Relaxed structures from a DFT study of the reaction Al(CH3CH(CH2)CH3)3* → Al(CH3CH(CH2)CH3)2* + CH3CH(CH2)CH3* on Al-terminated θ-CuAl2(001) precovered with 1.6 acac per nm²

They can include metastable forms and reference structures, such as a clean host or a free molecule. Learned potentials proposed many of the starting structures, and made any amorphous part.

A slab (Al80C15Cu30H21O6), relaxed in rev-vdW-DF2 with the first 60 atoms held:
152
Lattice="13.5152 0 0 0 13.5152 0 0 0 27.5" pbc="T T F"
Al 2.275 0.068 6
Al 5.474 0.428 6
Al 13.447 2.275 6
Al 3.131 2.635 6
Al 7.681 2.771 6
Al 10.88 3.131 6
Al 5.338 4.978 6
Al 8.537 5.338 6
Al 13.087 5.474 6
Al 2.771 5.834 6
Al 10.744 7.681 6
Al 0.428 8.041 6
Al 4.978 8.177 6
Al 8.177 8.537 6
Al 2.635 10.384 6
Al 5.834 10.744 6
Al 10.384 10.88 6
Al 0.068 11.24 6
Al 8.041 13.087 6
Al 11.24 13.447 6
Cu 0 0 7.218
Cu 9.461 1.352 7.218
Cu 5.406 2.703 7.218
Cu 1.352 4.055 7.218
Cu 10.812 5.406 7.218
Cu 6.758 6.758 7.218
Cu 2.703 8.109 7.218
Cu 12.164 9.461 7.218
Cu 8.109 10.812 7.218
Cu 4.055 12.164 7.218
Al 3.987 0.924 8.435
Al 7.186 1.284 8.435
Al 11.736 1.419 8.435
Al 1.419 1.779 8.435
Al 9.393 3.627 8.435
Al 12.591 3.987 8.435
Al 3.627 4.122 8.435
Al 6.826 4.482 8.435
Al 1.284 6.33 8.435
Al 4.482 6.69 8.435
Al 9.033 6.826 8.435
Al 12.232 7.186 8.435
Al 6.69 9.033 8.435
Al 9.889 9.393 8.435
Al 0.924 9.529 8.435
Al 4.122 9.889 8.435
Al 12.096 11.736 8.435
Al 1.779 12.096 8.435
Al 6.33 12.232 8.435
Al 9.529 12.591 8.435
Cu 0 0 9.653
Cu 9.461 1.352 9.653
Cu 5.406 2.703 9.653
Cu 1.352 4.055 9.653
Cu 10.812 5.406 9.653
Cu 6.758 6.758 9.653
Cu 2.703 8.109 9.653
Cu 12.164 9.461 9.653
Cu 8.109 10.812 9.653
Cu 4.055 12.164 9.653
Al 5.522 0.424 10.744
Al 5.295 5.016 10.739
Al 13.104 5.52 10.747
Al 2.316 0.138 10.834
Al 13.374 2.291 10.771
Al 8.511 5.311 10.835
Al 10.691 7.654 10.825
Al 0.438 8.029 10.809
Al 4.987 8.232 10.762
Al 5.847 10.755 10.842
Al 10.398 10.889 10.794
Al 0.097 11.224 10.814
Al 8.029 13.087 10.823
Al 11.249 13.41 10.757
Al 3.19 2.718 10.95
Al 7.702 2.787 10.905
Al 10.84 3.136 10.877
Al 2.76 5.823 10.92
Al 8.158 8.551 10.868
Al 2.664 10.368 10.86
Cu 6.759 6.85 12.012
Cu 9.477 1.307 12.057
Cu 1.36 4.041 12.1
Cu 12.145 9.4 12.148
Cu 4.055 12.171 12.143
Cu 0.029 0.019 12.157
Cu 5.461 2.783 12.161
Cu 10.758 5.376 12.151
Cu 2.708 8.08 12.16
Cu 8.112 10.783 12.152
Al 1.465 1.786 13.012
Al 12.631 3.99 13.02
Al 4.557 6.719 13.048
Al 12.445 7.055 13.018
Al 9.867 9.233 12.985
Al 1.746 11.94 13.045
Al 4.192 0.891 13.102
Al 11.673 1.246 13.142
Al 0.908 9.469 13.145
Al 4.323 9.821 13.07
Al 12.079 11.716 13.089
Al 6.383 12.379 13.066
Al 9.598 12.563 13.062
Al 7.214 1.373 13.248
Al 6.46 4.766 13.236
Al 8.877 6.46 13.262
Al 9.413 3.414 13.363
Al 1.413 6.245 13.36
Al 6.784 8.973 13.41
Al 3.576 4.204 13.591
O 2.828 1.494 14.255
O 11.976 2.728 14.271
O 9.252 7.976 14.27
O 7.857 5.454 14.53
O 8.053 2.34 14.649
O 2.323 5.385 14.791
C 3.218 2.764 15.032
C 10.671 3.19 14.953
C 8.023 8.472 15.03
H 11.485 5.194 15.267
H 8.886 10.466 15.266
H 5.235 2.005 15.441
C 8.806 1.747 15.637
C 7.421 6.059 15.716
C 10.11 2.081 15.765
C 2.065 3.283 15.819
C 11.033 4.365 15.84
C 1.737 4.595 15.752
C 7.492 7.392 15.905
C 8.486 9.645 15.884
H 7.641 13.476 15.88
C 4.315 2.296 15.979
H 0.054 5.873 16.149
H 6.03 4.525 16.229
H 10.12 4.761 16.315
H 7.633 10.052 16.448
C 8.079 0.766 16.496
H 3.97 1.429 16.574
H 10.697 1.637 16.58
H 1.618 2.667 16.611
H 11.733 4.063 16.639
H 9.266 9.333 16.602
H 4.576 3.103 16.678
C 6.868 5.076 16.689
C 0.84 5.325 16.693
H 7.095 7.743 16.862
H 7.243 1.256 17.021
H 7.627 4.325 16.966
H 8.756 0.32 17.237
H 1.427 6.077 17.246
H 0.374 4.64 17.412
H 6.503 5.574 17.596
